Relaxed surfaces of BaSrAl2Ge2N6 (Pmc21)

Miller indices refer to the conventional cell with roughly a = 10.2 Å, b = 5.9 Å, c = 5.3 Å. A slab's termination, or an adsorbate's site, needn't be the most stable one. Unless it was free, the lattice is the bulk crystal's, which may come from another functional.

A (110) slab (8 Al, 4 Ba, 8 Ge, 24 N and 4 Sr atoms), relaxed in r2SCAN:
48
Lattice="5.3183 0 0 0 11.7649 0 0 0 24.6025" pbc="T T F"
Ba 0.006 10.919 7.797
Sr 0.068 4.357 7.854
N 0.733 1.788 7.959
N 0.69 7.01 7.989
Al 2.374 1.214 8.41
Ge 2.412 6.799 8.367
N 2.99 5.126 8.553
N 2.768 11.233 8.613
N 3.414 8.145 9.064
N 3.438 2.408 9.339
Ge 5.241 7.796 9.487
Al 5.244 1.938 9.619
Al 2.563 9.779 9.715
Ge 2.63 3.921 9.954
N 0.736 9.361 10.03
N 0.779 3.653 10.312
N 0.047 0.544 10.796
N 0.05 6.691 10.974
Al 5.224 10.546 11.275
Ge 5.265 4.916 11.449
Sr 2.699 6.961 11.409
Ba 2.682 0.841 11.512
N 3.416 9.906 11.464
N 3.433 4.453 11.583
N 0.774 10.328 13.02
Ba 0.023 2.175 13.09
N 0.756 4.875 13.139
Sr 0.04 7.819 13.193
Ge 2.606 9.864 13.153
Al 2.565 4.235 13.327
N 2.709 8.089 13.629
N 2.706 2.471 13.807
N 3.438 11.128 14.291
N 3.395 5.42 14.572
Ge 5.289 10.86 14.648
Al 5.222 5.002 14.888
Al 2.585 1.077 14.983
Ge 2.582 6.985 15.115
N 0.779 0.607 15.264
N 0.755 6.636 15.539
N 0.109 3.547 15.989
N 0.33 9.654 16.05
Al 5.033 1.802 16.193
Ge 5.071 7.982 16.235
N 3.392 1.227 16.643
N 3.349 7.771 16.613
Sr 2.727 10.423 16.749
Ba 2.665 3.862 16.805

A (120) slab (16 Al, 8 Ba, 16 Ge, 48 N and 8 Sr atoms), relaxed in r2SCAN:
96
Lattice="5.3183 0 0 0 21.1474 0 0 0 27.9446" pbc="T T F"
Ba 0.011 20.856 7.674
N 3.437 17.886 8.306
N 0.731 2.204 8.419
N 2.777 20.971 8.517
Al 2.382 1.559 8.711
Sr 0.043 4.712 8.888
Ge 5.005 17.607 8.995
Al 2.649 19.304 9.263
N 3.442 13.606 9.532
N 0.833 18.84 9.596
N 0.67 7.249 9.712
N 2.987 5.297 9.772
N 0.071 15.996 9.757
Sr 2.554 16.023 9.839
N 3.459 2.506 9.864
Ge 2.394 6.949 10.018
Ge 5.003 14.232 9.957
Al 5.262 1.991 10.089
Ba 5.272 10.829 10.403
Ge 2.625 3.796 10.833
N 0.085 0.407 10.965
N 3.407 8.051 11.034
N 3.49 19.108 11.031
N 0.781 3.475 11.109
Al 2.632 12.894 11.08
N 0.829 13.504 11.123
Al 5.281 19.758 11.055
N 2.722 11.096 11.335
Ge 5.215 7.568 11.372
Ba 2.707 0.564 11.696
Al 2.538 9.448 12.061
N 0.729 8.929 12.296
Sr 0.039 16.617 12.308
N 5.311 6.152 12.537
N 3.49 13.908 12.516
N 3.417 3.816 12.557
Ge 5.244 4.317 12.552
Ge 2.653 18.604 12.581
N 0.833 19.093 12.649
N 2.748 16.755 12.7
Al 5.263 13.334 12.829
Sr 2.657 6.295 13.018
N 0.019 11.674 13.563
Ge 2.652 15.121 13.591
Ba 0.006 1.231 13.728
Al 5.207 9.852 13.726
N 3.408 9.198 13.778
N 0.834 14.691 13.919
N 3.494 19.547 14.025
Al 2.548 3.238 14.218
N 0.749 3.893 14.167
Ba 2.665 11.86 14.216
N 2.679 1.416 14.381
Ge 5.311 19.117 14.354
Sr 5.317 6.795 14.927
Al 2.604 20.904 15.116
N 0.088 17.483 15.244
N 3.493 15.145 15.295
N 2.652 6.938 15.407
Ge 2.585 8.773 15.393
N 0.758 9.275 15.388
Ge 5.313 15.634 15.363
N 0.831 20.329 15.428
N 3.388 4.161 15.649
Sr 2.698 17.62 15.637
Al 5.197 3.642 15.884
Ba 0.048 12.526 16.248
N 0.063 1.994 16.61
Ge 2.556 5.522 16.573
N 3.44 9.615 16.836
N 3.489 20.734 16.822
Al 5.291 0.196 16.865
N 0.748 5.039 16.911
Al 2.622 14.479 16.889
N 0.831 15.13 16.914
N 2.744 12.683 16.98
Ge 5.284 9.294 17.111
Ba 2.612 2.262 17.542
Ge 5.053 6.141 17.926
Al 2.603 11.099 17.856
Ge 2.344 20.005 17.988
N 0.8 10.584 18.08
Sr 5.213 18.215 18.105
N 3.329 5.841 18.233
N 0.328 7.793 18.173
N 2.731 18.242 18.188
N 3.493 15.397 18.349
N 0.783 20.632 18.412
Al 5.308 14.934 18.682
Ge 2.345 16.631 18.95
Sr 2.703 8.378 19.057
Al 5.041 11.531 19.234
N 0.118 13.266 19.428
N 3.39 10.886 19.525
N 0.778 16.352 19.639
Ba 2.671 13.382 20.27

A (010) slab (8 Al, 4 Ba, 8 Ge, 24 N and 4 Sr atoms), relaxed in r2SCAN:
48
Lattice="5.3183 0 0 0 10.1456 0 0 0 26.2789" pbc="T T F"
N 3.435 2.841 7.89
N 3.435 7.304 7.89
Ba 5.246 0 8.039
Ge 4.985 3.334 8.487
Ge 4.985 6.811 8.487
N 0.059 5.073 8.764
Sr 2.533 5.073 8.859
N 2.725 0 9.009
Al 2.623 1.785 9.224
Al 2.623 8.36 9.224
N 0.825 2.351 9.423
N 0.825 7.795 9.423
N 3.493 2.416 10.854
N 3.493 7.729 10.854
Al 5.264 1.773 11.041
Al 5.264 8.372 11.041
N 0.041 0 11.349
Sr 0.022 5.073 11.387
N 2.729 5.073 11.816
Ba 2.676 0 12.009
Ge 2.643 3.273 12.223
Ge 2.643 6.872 12.223
N 0.829 2.793 12.421
N 0.829 7.353 12.421
N 3.488 2.793 13.858
N 3.488 7.353 13.858
Ge 5.302 3.273 14.055
Ge 5.302 6.872 14.055
Ba 0.017 0 14.27
N 0.07 5.073 14.463
N 2.7 0 14.929
Sr 2.682 5.073 14.892
Al 2.605 1.773 15.238
Al 2.605 8.372 15.238
N 0.834 2.416 15.425
N 0.834 7.729 15.425
N 3.484 2.351 16.856
N 3.484 7.795 16.856
Al 5.283 1.785 17.055
Al 5.283 8.36 17.055
N 0.066 0 17.27
Sr 5.192 5.073 17.42
N 2.718 5.073 17.515
Ge 2.325 3.334 17.792
Ge 2.325 6.811 17.792
Ba 2.587 0 18.24
N 0.776 2.841 18.389
N 0.776 7.304 18.389

A (110) slab (12 Al, 6 Ba, 12 Ge, 36 N and 6 Sr atoms), relaxed in r2SCAN with the first 36 atoms held:
72
Lattice="5.3183 0 0 0 11.7649 0 0 0 29.739" pbc="T T F"
Ba 2.644 0.942 11.338
Ge 5.255 4.805 11.41
Sr 2.683 6.862 11.401
Al 5.221 10.646 11.404
N 3.436 4.314 11.485
N 3.432 10.038 11.566
N 0.772 4.743 13.037
N 0.777 10.466 13.118
Al 2.562 4.135 13.199
Sr 0.024 7.919 13.202
Ge 2.595 9.976 13.193
Ba 5.303 2.073 13.264
N 2.725 8.206 13.69
N 2.659 2.422 13.859
N 3.432 5.458 14.255
N 3.436 11.192 14.354
Al 5.221 5.02 14.707
Ge 5.255 10.888 14.746
Al 2.562 1.012 15.032
Ge 2.595 6.908 14.993
N 0.777 6.604 15.385
N 0.772 0.573 15.484
N 0 3.609 15.88
N 0.066 9.59 16.049
Al 5.221 1.897 16.54
Ba 2.644 3.958 16.475
Ge 5.255 7.82 16.547
Sr 2.683 9.877 16.537
N 3.436 7.33 16.622
N 3.432 1.288 16.702
N 0.772 7.758 18.173
Ge 2.595 1.227 18.329
N 0.777 1.717 18.254
Al 2.562 7.15 18.335
Sr 0.024 10.934 18.338
Ba 5.303 5.089 18.401
Sr 0.049 4.38 7.787
N 0.727 1.746 7.878
Ba 5.313 10.852 7.9
N 0.688 7.097 8.048
Al 2.378 1.192 8.294
Ge 2.416 6.868 8.384
N 2.998 5.19 8.498
N 2.73 11.225 8.674
N 3.459 2.433 9.145
N 3.416 8.176 9.166
Al 5.246 1.948 9.539
Ge 5.244 7.806 9.595
Ge 2.632 3.909 9.823
Al 2.561 9.797 9.828
N 0.786 3.646 10.182
N 0.746 9.352 10.222
N 0.014 0.591 10.767
N 0.008 6.626 11.016
N 2.668 11.17 18.723
N 2.673 5.44 18.972
N 3.406 8.444 19.517
N 3.445 2.385 19.557
Ge 5.291 2.122 19.916
Al 5.22 7.999 19.911
Ge 2.585 9.99 20.144
Al 2.587 4.083 20.2
N 0.8 3.598 20.594
N 0.757 9.62 20.573
N 0.071 6.571 21.066
N 0.339 0.841 21.241
Al 5.037 4.839 21.445
Ge 5.075 10.928 21.355
N 3.347 10.699 21.691
Ba 2.654 6.944 21.839
N 3.386 4.285 21.861
Sr 2.708 1.652 21.952
